Relaxed structures from a DFT study of In on Ru's site at the basal ⟨a⟩ edge dislocation in Ru (P63/mmc)

They can include metastable forms and reference structures, such as a clean host or a free molecule. Learned potentials proposed many of the starting structures, and made any amorphous part.

The defect in the dipole's cell (InRu743), relaxed in PBEsol with the first 501 atoms held:
744
Lattice="41.8698 0 0 0.0729 25.5336 2.3305 0 0 9.3219" pbc="T T T"
Ru 9.901 5.577 0.554
Ru 4.471 1.298 0.74
Ru 15.733 1.311 0.733
Ru 7.262 1.406 0.698
Ru 10.095 1.443 0.69
Ru 12.938 1.419 0.696
Ru 4.173 5.471 0.749
Ru 16.022 5.474 0.738
Ru 7.103 5.578 0.681
Ru 13.245 5.621 0.669
Ru 24.102 0.865 0.804
Ru 21.319 1.009 0.784
Ru 1.676 1.15 0.764
Ru 18.534 1.159 0.763
Ru 29.698 4.915 0.788
Ru 26.981 4.971 0.786
Ru 35.134 4.976 0.785
Ru 24.264 5.072 0.781
Ru 37.849 5.077 0.781
Ru 21.541 5.201 0.775
Ru 40.57 5.202 0.775
Ru 1.43 5.335 0.768
Ru 18.815 5.339 0.767
Ru 8.628 3.496 1.405
Ru 11.547 3.532 1.365
Ru 0.19 3.17 1.537
Ru 20.036 3.173 1.536
Ru 2.963 3.311 1.514
Ru 17.249 3.324 1.504
Ru 5.788 3.47 1.456
Ru 14.428 3.473 1.461
Ru 31.063 7.032 1.546
Ru 25.691 7.139 1.548
Ru 28.376 7.061 1.546
Ru 33.751 7.065 1.547
Ru 36.436 7.144 1.549
Ru 25.809 11.398 1.529
Ru 23.187 11.537 1.545
Ru 23.345 15.846 1.531
Ru 25.554 2.906 1.566
Ru 22.799 3.031 1.552
Ru 23.013 7.254 1.551
Ru 39.115 7.257 1.551
Ru 20.35 7.39 1.56
Ru 41.782 7.389 1.557
Ru 2.553 7.53 1.575
Ru 17.712 7.539 1.58
Ru 5.15 7.698 1.622
Ru 15.136 7.723 1.636
Ru 20.576 11.691 1.563
Ru 41.578 11.687 1.561
Ru 2.316 11.837 1.58
Ru 17.971 11.848 1.583
Ru 4.92 11.984 1.602
Ru 15.368 11.998 1.605
Ru 7.533 12.089 1.621
Ru 10.146 12.115 1.636
Ru 12.755 12.094 1.623
Ru 20.738 16.004 1.55
Ru 2.19 16.139 1.56
Ru 18.112 16.15 1.561
Ru 4.835 16.262 1.568
Ru 7.493 16.35 1.574
Ru 15.468 16.273 1.569
Ru 10.153 16.38 1.577
Ru 12.812 16.356 1.575
Ru 7.663 7.888 1.708
Ru 12.62 7.874 1.74
Ru 10.159 7.818 1.769
Ru 11.422 5.6 2.842
Ru 8.68 5.588 2.918
Ru 8.665 1.425 3.028
Ru 11.523 1.447 3.008
Ru 14.332 1.374 3.049
Ru 5.598 5.536 3.048
Ru 22.711 0.936 3.125
Ru 19.927 1.083 3.104
Ru 3.072 1.224 3.084
Ru 17.135 1.235 3.081
Ru 5.876 1.366 3.051
Ru 28.34 4.937 3.118
Ru 31.057 4.91 3.119
Ru 25.622 5.018 3.114
Ru 36.492 5.023 3.114
Ru 22.904 5.135 3.109
Ru 39.209 5.138 3.109
Ru 0.062 5.268 3.103
Ru 20.179 5.269 3.102
Ru 2.804 5.402 3.094
Ru 17.424 5.408 3.087
Ru 14.637 5.551 3.055
Ru 28.409 9.181 3.082
Ru 31.069 9.156 3.08
Ru 33.728 9.185 3.083
Ru 25.753 9.265 3.088
Ru 36.386 9.271 3.089
Ru 23.11 9.389 3.096
Ru 39.031 9.393 3.096
Ru 20.483 9.535 3.108
Ru 41.662 9.532 3.106
Ru 2.405 9.682 3.123
Ru 17.877 9.694 3.126
Ru 23.251 13.691 3.074
Ru 20.646 13.848 3.094
Ru 2.259 13.991 3.11
Ru 18.035 14.002 3.112
Ru 4.883 14.128 3.126
Ru 15.413 14.139 3.127
Ru 7.516 14.218 3.138
Ru 12.781 14.225 3.141
Ru 10.149 14.255 3.145
Ru 23.505 17.998 3.076
Ru 20.871 18.149 3.099
Ru 18.208 18.285 3.106
Ru 4.784 18.389 3.108
Ru 15.529 18.399 3.109
Ru 7.47 18.469 3.11
Ru 10.157 18.503 3.111
Ru 12.845 18.476 3.11
Ru 21.185 22.365 3.122
Ru 18.419 22.509 3.104
Ru 4.67 22.621 3.091
Ru 15.664 22.633 3.09
Ru 7.418 22.709 3.08
Ru 10.166 22.745 3.076
Ru 12.916 22.717 3.08
Ru 4.992 9.849 3.151
Ru 15.295 9.866 3.158
Ru 7.577 9.971 3.202
Ru 10.145 9.992 3.228
Ru 12.716 9.982 3.209
Ru 10.095 3.496 3.707
Ru 12.965 3.523 3.729
Ru 4.374 3.387 3.818
Ru 15.847 3.402 3.819
Ru 7.219 3.535 3.766
Ru 6.004 24.78 3.836
Ru 14.339 24.794 3.835
Ru 8.776 24.852 3.818
Ru 11.563 24.857 3.816
Ru 26.929 2.857 3.902
Ru 24.178 2.965 3.89
Ru 21.42 3.101 3.875
Ru 40.679 3.101 3.876
Ru 1.574 3.241 3.858
Ru 18.645 3.248 3.851
Ru 29.719 7.038 3.877
Ru 32.407 7.041 3.877
Ru 27.032 7.095 3.877
Ru 35.094 7.098 3.878
Ru 24.351 7.192 3.88
Ru 37.776 7.198 3.88
Ru 21.679 7.32 3.885
Ru 40.451 7.322 3.884
Ru 1.236 7.458 3.894
Ru 19.028 7.463 3.896
Ru 3.858 7.61 3.922
Ru 16.419 7.627 3.931
Ru 27.124 11.348 3.852
Ru 24.496 11.463 3.868
Ru 21.881 11.614 3.884
Ru 1.012 11.762 3.901
Ru 19.273 11.769 3.903
Ru 3.618 11.914 3.922
Ru 16.671 11.926 3.925
Ru 6.225 12.043 3.942
Ru 14.065 12.057 3.946
Ru 22.046 15.927 3.871
Ru 19.427 16.079 3.886
Ru 3.511 16.205 3.895
Ru 16.792 16.215 3.895
Ru 6.163 16.311 3.901
Ru 14.141 16.321 3.902
Ru 8.823 16.374 3.906
Ru 11.482 16.376 3.906
Ru 22.414 20.2 3.89
Ru 19.677 20.339 3.882
Ru 3.369 20.455 3.876
Ru 16.955 20.466 3.876
Ru 6.086 20.557 3.871
Ru 8.803 20.618 3.868
Ru 11.521 20.618 3.868
Ru 14.239 20.567 3.871
Ru 22.684 24.381 3.895
Ru 19.899 24.53 3.872
Ru 3.228 24.663 3.855
Ru 17.116 24.674 3.852
Ru 6.408 7.809 3.983
Ru 13.884 7.835 4.021
Ru 8.841 12.116 3.961
Ru 11.449 12.112 3.962
Ru 8.9 7.882 4.086
Ru 11.399 7.853 4.086
Ru 10.269 5.571 5.209
Ru 13.051 5.58 5.301
Ru 21.319 1.009 5.445
Ru 1.677 1.151 5.426
Ru 18.533 1.158 5.423
Ru 4.471 1.296 5.399
Ru 15.732 1.314 5.398
Ru 7.263 1.408 5.362
Ru 10.099 1.441 5.35
Ru 12.938 1.415 5.354
Ru 29.699 4.918 5.45
Ru 26.981 4.971 5.446
Ru 35.133 4.976 5.447
Ru 24.264 5.072 5.442
Ru 37.85 5.078 5.442
Ru 21.542 5.2 5.436
Ru 40.57 5.203 5.437
Ru 1.424 5.335 5.429
Ru 18.805 5.34 5.428
Ru 4.2 5.466 5.408
Ru 16.055 5.485 5.403
Ru 6.974 5.611 5.356
Ru 27.08 9.217 5.416
Ru 29.738 9.161 5.411
Ru 32.398 9.161 5.412
Ru 35.058 9.222 5.416
Ru 24.429 9.324 5.422
Ru 37.711 9.328 5.423
Ru 21.794 9.461 5.431
Ru 40.349 9.462 5.431
Ru 1.101 9.605 5.444
Ru 19.177 9.613 5.447
Ru 24.552 13.614 5.393
Ru 21.949 13.77 5.415
Ru 0.951 13.918 5.433
Ru 19.341 13.926 5.434
Ru 3.57 14.062 5.449
Ru 22.193 18.076 5.422
Ru 19.542 18.219 5.433
Ru 3.444 18.335 5.437
Ru 16.87 18.346 5.438
Ru 6.126 18.435 5.439
Ru 14.188 18.442 5.44
Ru 8.813 18.493 5.441
Ru 11.502 18.498 5.441
Ru 19.799 22.439 5.442
Ru 3.295 22.563 5.428
Ru 17.041 22.574 5.428
Ru 6.044 22.671 5.416
Ru 8.793 22.734 5.408
Ru 11.54 22.739 5.406
Ru 14.29 22.681 5.415
Ru 24.102 0.865 5.465
Ru 3.703 9.761 5.466
Ru 16.585 9.782 5.469
Ru 6.28 9.925 5.505
Ru 14.003 9.938 5.516
Ru 16.725 14.076 5.45
Ru 6.198 14.183 5.463
Ru 8.833 14.246 5.474
Ru 14.098 14.19 5.466
Ru 11.465 14.251 5.474
Ru 22.573 22.291 5.466
Ru 8.864 9.995 5.552
Ru 11.425 9.997 5.553
Ru 8.654 3.524 6.037
Ru 5.778 3.46 6.131
Ru 11.563 3.492 6.06
Ru 14.411 3.491 6.104
Ru 10.173 24.868 6.145
Ru 25.555 2.905 6.227
Ru 22.8 3.03 6.213
Ru 0.189 3.17 6.199
Ru 20.034 3.174 6.195
Ru 2.968 3.313 6.171
Ru 17.253 3.323 6.17
Ru 31.063 7.032 6.207
Ru 25.691 7.139 6.209
Ru 28.375 7.061 6.207
Ru 33.75 7.065 6.208
Ru 36.436 7.144 6.209
Ru 23.013 7.254 6.212
Ru 39.115 7.258 6.212
Ru 20.35 7.39 6.219
Ru 41.782 7.389 6.219
Ru 2.556 7.528 6.234
Ru 17.717 7.541 6.242
Ru 25.809 11.4 6.19
Ru 23.187 11.538 6.206
Ru 20.576 11.691 6.224
Ru 41.578 11.687 6.222
Ru 2.316 11.837 6.241
Ru 17.971 11.849 6.244
Ru 23.345 15.846 6.192
Ru 20.739 16.005 6.21
Ru 2.19 16.139 6.221
Ru 18.112 16.15 6.222
Ru 4.835 16.262 6.229
Ru 7.493 16.349 6.235
Ru 15.468 16.273 6.23
Ru 10.152 16.38 6.238
Ru 12.812 16.356 6.235
Ru 21.04 20.27 6.215
Ru 18.316 20.404 6.209
Ru 4.727 20.509 6.204
Ru 15.597 20.52 6.204
Ru 7.445 20.594 6.2
Ru 10.162 20.626 6.198
Ru 12.879 20.6 6.2
Ru 24.083 24.305 6.236
Ru 21.291 24.456 6.213
Ru 1.84 24.595 6.194
Ru 18.507 24.604 6.193
Ru 4.617 24.726 6.174
Ru 15.727 24.736 6.174
Ru 7.388 24.823 6.159
Ru 12.949 24.831 6.153
Ru 5.148 7.696 6.282
Ru 15.139 7.734 6.302
Ru 4.92 11.984 6.263
Ru 15.369 11.998 6.266
Ru 7.533 12.088 6.28
Ru 10.145 12.115 6.297
Ru 12.755 12.094 6.286
Ru 10.139 7.82 6.431
Ru 7.669 7.877 6.381
Ru 12.633 7.89 6.387
Ru 8.727 5.606 7.514
Ru 11.46 5.591 7.553
Ru 3.073 1.223 7.745
Ru 17.135 1.237 7.741
Ru 5.872 1.363 7.715
Ru 8.673 1.441 7.674
Ru 11.529 1.432 7.689
Ru 14.325 1.382 7.705
Ru 5.578 5.539 7.727
Ru 14.614 5.551 7.693
Ru 28.409 9.181 7.743
Ru 31.068 9.156 7.74
Ru 33.728 9.184 7.744
Ru 25.753 9.266 7.749
Ru 23.251 13.691 7.735
Ru 7.418 22.709 7.742
Ru 10.167 22.744 7.737
Ru 12.915 22.716 7.74
Ru 22.712 0.935 7.785
Ru 19.926 1.083 7.765
Ru 28.34 4.937 7.779
Ru 31.057 4.91 7.78
Ru 25.622 5.018 7.775
Ru 36.492 5.023 7.775
Ru 22.904 5.135 7.77
Ru 39.209 5.138 7.77
Ru 0.06 5.268 7.764
Ru 20.178 5.269 7.763
Ru 2.807 5.401 7.752
Ru 17.427 5.41 7.752
Ru 36.386 9.271 7.75
Ru 23.109 9.389 7.757
Ru 39.031 9.393 7.757
Ru 20.483 9.535 7.768
Ru 41.662 9.532 7.768
Ru 2.405 9.682 7.783
Ru 17.878 9.694 7.788
Ru 4.992 9.846 7.812
Ru 15.296 9.871 7.82
Ru 20.646 13.849 7.755
Ru 2.259 13.991 7.771
Ru 18.035 14.002 7.772
Ru 4.883 14.127 7.786
Ru 15.413 14.14 7.789
Ru 7.516 14.219 7.8
Ru 12.781 14.225 7.801
Ru 10.149 14.255 7.806
Ru 20.871 18.149 7.758
Ru 18.207 18.285 7.767
Ru 4.785 18.389 7.769
Ru 15.53 18.399 7.77
Ru 7.469 18.47 7.771
Ru 10.158 18.503 7.772
Ru 12.845 18.476 7.771
Ru 21.182 22.366 7.782
Ru 18.419 22.508 7.765
Ru 4.671 22.622 7.751
Ru 15.664 22.633 7.752
Ru 7.572 9.978 7.861
Ru 10.147 9.992 7.889
Ru 12.711 9.979 7.872
Ru 7.233 3.523 8.403
Ru 10.09 3.501 8.373
Ru 12.978 3.547 8.415
Ru 21.419 3.101 8.536
Ru 40.678 3.101 8.538
Ru 1.576 3.241 8.517
Ru 18.647 3.249 8.515
Ru 4.365 3.387 8.488
Ru 15.836 3.402 8.469
Ru 29.719 7.039 8.538
Ru 32.407 7.04 8.538
Ru 27.032 7.094 8.539
Ru 35.094 7.1 8.539
Ru 24.351 7.193 8.541
Ru 37.776 7.197 8.541
Ru 21.679 7.32 8.545
Ru 40.451 7.322 8.545
Ru 27.124 11.346 8.514
Ru 24.496 11.464 8.529
Ru 21.881 11.613 8.545
Ru 22.045 15.927 8.533
Ru 19.428 16.078 8.547
Ru 19.678 20.338 8.543
Ru 3.37 20.455 8.537
Ru 16.956 20.466 8.537
Ru 6.086 20.557 8.532
Ru 8.803 20.615 8.529
Ru 11.521 20.622 8.529
Ru 14.238 20.566 8.532
Ru 19.899 24.531 8.533
Ru 3.229 24.663 8.515
Ru 17.116 24.675 8.513
Ru 6.003 24.781 8.498
Ru 8.778 24.85 8.479
Ru 14.338 24.793 8.495
Ru 11.565 24.858 8.479
Ru 26.929 2.857 8.563
Ru 24.178 2.964 8.551
Ru 1.237 7.458 8.554
Ru 19.03 7.463 8.559
Ru 3.858 7.607 8.583
Ru 16.42 7.631 8.595
Ru 1.012 11.762 8.562
Ru 19.273 11.769 8.564
Ru 3.618 11.912 8.583
Ru 16.671 11.928 8.587
Ru 6.224 12.047 8.604
Ru 8.841 12.112 8.62
Ru 11.449 12.118 8.625
Ru 14.064 12.053 8.607
Ru 3.511 16.204 8.556
Ru 16.792 16.216 8.557
Ru 6.163 16.312 8.562
Ru 14.141 16.32 8.564
Ru 8.823 16.373 8.567
Ru 11.483 16.377 8.567
Ru 22.405 20.2 8.551
Ru 22.684 24.38 8.554
Ru 6.411 7.811 8.66
Ru 13.888 7.837 8.66
Ru 8.905 7.877 8.739
Ru 11.405 7.865 8.753
Ru 27.08 9.218 10.076
Ru 29.738 9.159 10.072
Ru 32.398 9.162 10.073
Ru 35.058 9.221 10.077
Ru 24.429 9.323 10.083
Ru 37.71 9.328 10.084
Ru 21.794 9.461 10.093
Ru 40.349 9.461 10.092
Ru 1.102 9.605 10.105
Ru 19.177 9.613 10.107
Ru 3.701 9.763 10.126
Ru 16.581 9.779 10.133
Ru 24.551 13.611 10.053
Ru 21.949 13.771 10.076
Ru 0.951 13.918 10.094
Ru 19.341 13.926 10.095
Ru 3.57 14.063 10.11
Ru 16.725 14.075 10.112
Ru 6.198 14.181 10.124
Ru 8.833 14.248 10.134
Ru 11.465 14.249 10.136
Ru 14.098 14.192 10.126
Ru 22.192 18.076 10.081
Ru 19.542 18.219 10.095
Ru 3.444 18.335 10.098
Ru 16.87 18.346 10.099
Ru 6.126 18.434 10.101
Ru 14.188 18.444 10.101
Ru 8.813 18.495 10.102
Ru 11.502 18.497 10.102
Ru 22.571 22.291 10.124
Ru 19.8 22.439 10.104
Ru 3.295 22.563 10.089
Ru 17.041 22.575 10.089
Ru 6.044 22.671 10.077
Ru 8.793 22.735 10.068
Ru 11.541 22.739 10.069
Ru 14.289 22.68 10.076
Ru 6.283 9.923 10.167
Ru 14.004 9.938 10.177
Ru 8.863 10.001 10.21
Ru 11.424 9.991 10.218
Ru 4.617 24.724 10.837
Ru 15.725 24.739 10.833
Ru 7.392 24.823 10.816
Ru 12.953 24.833 10.817
Ru 10.167 24.869 10.807
Ru 21.041 20.27 10.877
Ru 18.316 20.404 10.87
Ru 4.728 20.509 10.865
Ru 15.597 20.52 10.865
Ru 7.445 20.593 10.861
Ru 10.162 20.626 10.859
Ru 12.88 20.6 10.861
Ru 24.082 24.303 10.898
Ru 21.292 24.456 10.874
Ru 1.84 24.595 10.855
Ru 18.506 24.604 10.854
Ru 29.636 0.696 0.839
Ru 32.428 0.684 0.842
Ru 35.208 0.744 0.823
Ru 26.869 0.755 0.822
Ru 37.987 0.868 0.804
Ru 40.764 1.007 0.785
Ru 32.417 4.923 0.789
Ru 31.091 15.545 1.429
Ru 33.662 15.553 1.43
Ru 28.441 11.314 1.517
Ru 31.074 11.28 1.511
Ru 33.706 11.313 1.514
Ru 36.34 11.394 1.529
Ru 38.966 11.533 1.544
Ru 28.522 15.561 1.453
Ru 25.933 15.675 1.504
Ru 36.25 15.657 1.493
Ru 38.832 15.838 1.53
Ru 41.437 15.996 1.549
Ru 28.298 2.828 1.578
Ru 31.049 2.799 1.58
Ru 33.797 2.815 1.578
Ru 36.545 2.91 1.568
Ru 39.298 3.031 1.554
Ru 28.614 17.647 2.938
Ru 33.608 17.608 2.881
Ru 31.131 17.746 2.884
Ru 28.469 13.442 3.034
Ru 31.083 13.421 3.019
Ru 33.693 13.439 3.032
Ru 36.309 13.537 3.05
Ru 26.101 17.821 3.029
Ru 36.117 17.789 3.022
Ru 25.485 0.808 3.142
Ru 36.593 0.794 3.147
Ru 39.373 0.932 3.126
Ru 0.285 1.078 3.106
Ru 33.774 4.944 3.116
Ru 25.856 13.543 3.053
Ru 38.915 13.68 3.071
Ru 41.519 13.841 3.092
Ru 38.692 17.984 3.073
Ru 41.32 18.142 3.098
Ru 2.108 18.275 3.105
Ru 23.956 22.218 3.146
Ru 38.236 22.217 3.15
Ru 41.031 22.359 3.122
Ru 1.916 22.499 3.105
Ru 28.259 0.713 3.164
Ru 31.033 0.675 3.175
Ru 33.822 0.705 3.162
Ru 26.765 22.064 3.203
Ru 35.469 22.11 3.184
Ru 29.608 22.051 3.257
Ru 32.436 22.083 3.272
Ru 29.758 11.284 3.843
Ru 32.39 11.287 3.841
Ru 29.807 15.533 3.765
Ru 32.366 15.54 3.758
Ru 27.227 15.606 3.809
Ru 34.958 15.593 3.797
Ru 37.54 15.743 3.842
Ru 29.675 2.803 3.91
Ru 32.425 2.803 3.91
Ru 35.17 2.862 3.903
Ru 37.92 2.965 3.891
Ru 35.024 11.349 3.851
Ru 37.654 11.458 3.867
Ru 40.274 11.609 3.883
Ru 24.643 15.762 3.85
Ru 40.133 15.918 3.871
Ru 0.879 16.069 3.886
Ru 37.084 20.034 3.918
Ru 25.147 20.055 3.912
Ru 39.783 20.195 3.885
Ru 0.653 20.329 3.882
Ru 25.47 24.233 3.921
Ru 36.749 24.24 3.928
Ru 39.535 24.376 3.893
Ru 0.449 24.523 3.874
In 33.999 19.936 4.039
Ru 28.072 19.964 3.992
Ru 28.253 24.135 3.96
Ru 31.064 24.123 3.975
Ru 33.931 24.106 3.96
Ru 30.779 19.935 4.132
Ru 29.855 17.656 5.235
Ru 32.358 17.654 5.234
Ru 27.359 17.714 5.315
Ru 34.881 17.652 5.335
Ru 40.763 1.006 5.445
Ru 32.417 4.918 5.449
Ru 29.777 13.421 5.355
Ru 32.386 13.417 5.35
Ru 27.159 13.482 5.373
Ru 35.003 13.477 5.371
Ru 37.614 13.606 5.389
Ru 40.216 13.763 5.413
Ru 24.811 17.916 5.391
Ru 37.398 17.901 5.386
Ru 40.001 18.067 5.423
Ru 0.775 18.21 5.432
Ru 0.537 22.431 5.443
Ru 29.642 0.691 5.499
Ru 32.431 0.685 5.504
Ru 35.206 0.745 5.487
Ru 26.87 0.753 5.482
Ru 37.983 0.862 5.465
Ru 25.357 22.14 5.495
Ru 36.822 22.127 5.504
Ru 39.638 22.287 5.465
Ru 28.202 22.022 5.577
Ru 31.078 22.036 5.601
Ru 33.946 22.07 5.609
Ru 31.092 15.546 6.085
Ru 33.657 15.545 6.108
Ru 28.514 15.551 6.119
Ru 28.299 2.827 6.236
Ru 31.049 2.796 6.241
Ru 33.797 2.825 6.24
Ru 36.545 2.908 6.227
Ru 39.298 3.031 6.214
Ru 28.441 11.313 6.177
Ru 31.074 11.281 6.172
Ru 33.707 11.31 6.177
Ru 36.341 11.396 6.189
Ru 38.965 11.534 6.205
Ru 25.934 15.679 6.163
Ru 36.252 15.658 6.156
Ru 38.834 15.837 6.192
Ru 41.438 15.996 6.21
Ru 23.784 20.128 6.231
Ru 38.409 20.124 6.229
Ru 41.161 20.263 6.215
Ru 2.01 20.395 6.21
Ru 38.131 24.293 6.238
Ru 40.927 24.45 6.215
Ru 26.56 19.991 6.262
Ru 35.675 19.951 6.319
Ru 29.673 24.094 6.305
Ru 32.511 24.124 6.298
Ru 26.866 24.173 6.268
Ru 35.336 24.166 6.283
Ru 29.639 19.937 6.467
Ru 32.318 19.914 6.505
Ru 31.099 17.716 7.539
Ru 28.621 17.656 7.597
Ru 33.604 17.657 7.582
Ru 28.469 13.442 7.697
Ru 31.081 13.419 7.68
Ru 33.691 13.442 7.692
Ru 25.855 13.543 7.713
Ru 36.31 13.532 7.71
Ru 38.915 13.682 7.733
Ru 26.099 17.825 7.69
Ru 36.117 17.774 7.68
Ru 23.512 17.999 7.742
Ru 38.688 17.99 7.736
Ru 28.254 0.717 7.82
Ru 31.036 0.68 7.832
Ru 33.819 0.709 7.826
Ru 25.485 0.806 7.805
Ru 36.595 0.804 7.802
Ru 39.375 0.935 7.785
Ru 0.284 1.078 7.767
Ru 33.775 4.941 7.779
Ru 41.519 13.841 7.753
Ru 41.319 18.142 7.758
Ru 2.109 18.275 7.766
Ru 23.958 22.216 7.811
Ru 38.243 22.211 7.809
Ru 41.023 22.359 7.783
Ru 1.917 22.499 7.766
Ru 29.62 22.024 7.941
Ru 35.376 22.024 7.879
Ru 26.766 22.072 7.853
Ru 32.522 22.057 7.923
Ru 29.806 15.536 8.427
Ru 32.37 15.544 8.421
Ru 29.758 11.289 8.503
Ru 32.39 11.285 8.504
Ru 35.023 11.349 8.512
Ru 37.654 11.462 8.528
Ru 40.274 11.609 8.544
Ru 27.223 15.602 8.47
Ru 34.953 15.59 8.456
Ru 37.541 15.745 8.507
Ru 24.645 15.764 8.51
Ru 40.132 15.918 8.531
Ru 0.879 16.07 8.547
Ru 0.65 20.331 8.543
Ru 0.447 24.523 8.534
Ru 29.673 2.805 8.57
Ru 32.424 2.803 8.573
Ru 35.172 2.861 8.565
Ru 37.921 2.968 8.551
Ru 27.946 19.924 8.643
Ru 25.177 20.063 8.576
Ru 37.028 20.05 8.579
Ru 39.789 20.193 8.55
Ru 28.256 24.133 8.618
Ru 31.083 24.106 8.63
Ru 33.935 24.119 8.635
Ru 25.472 24.235 8.584
Ru 36.729 24.216 8.582
Ru 39.535 24.375 8.556
Ru 33.901 19.956 8.74
Ru 31.179 19.982 8.781
Ru 29.852 17.651 9.895
Ru 32.367 17.697 9.898
Ru 34.854 17.688 9.938
Ru 29.778 13.416 10.016
Ru 32.386 13.424 10.013
Ru 27.16 13.486 10.035
Ru 35.004 13.478 10.032
Ru 27.358 17.713 9.988
Ru 37.394 17.9 10.044
Ru 37.613 13.605 10.052
Ru 40.216 13.764 10.074
Ru 24.811 17.913 10.053
Ru 39.997 18.07 10.082
Ru 0.775 18.21 10.094
Ru 39.633 22.286 10.127
Ru 0.538 22.431 10.103
Ru 28.196 22.009 10.216
Ru 25.363 22.141 10.164
Ru 36.839 22.134 10.162
Ru 33.948 22.018 10.281
Ru 31.051 22.065 10.269
Ru 35.654 19.949 10.878
Ru 26.58 19.995 10.941
Ru 23.781 20.127 10.888
Ru 38.407 20.121 10.893
Ru 41.161 20.264 10.876
Ru 2.009 20.395 10.87
Ru 26.871 24.17 10.931
Ru 35.337 24.174 10.924
Ru 38.136 24.305 10.897
Ru 40.927 24.45 10.876
Ru 29.653 24.127 10.955
Ru 32.512 24.113 10.957
Ru 29.603 19.952 11.068
Ru 32.304 19.951 11.086
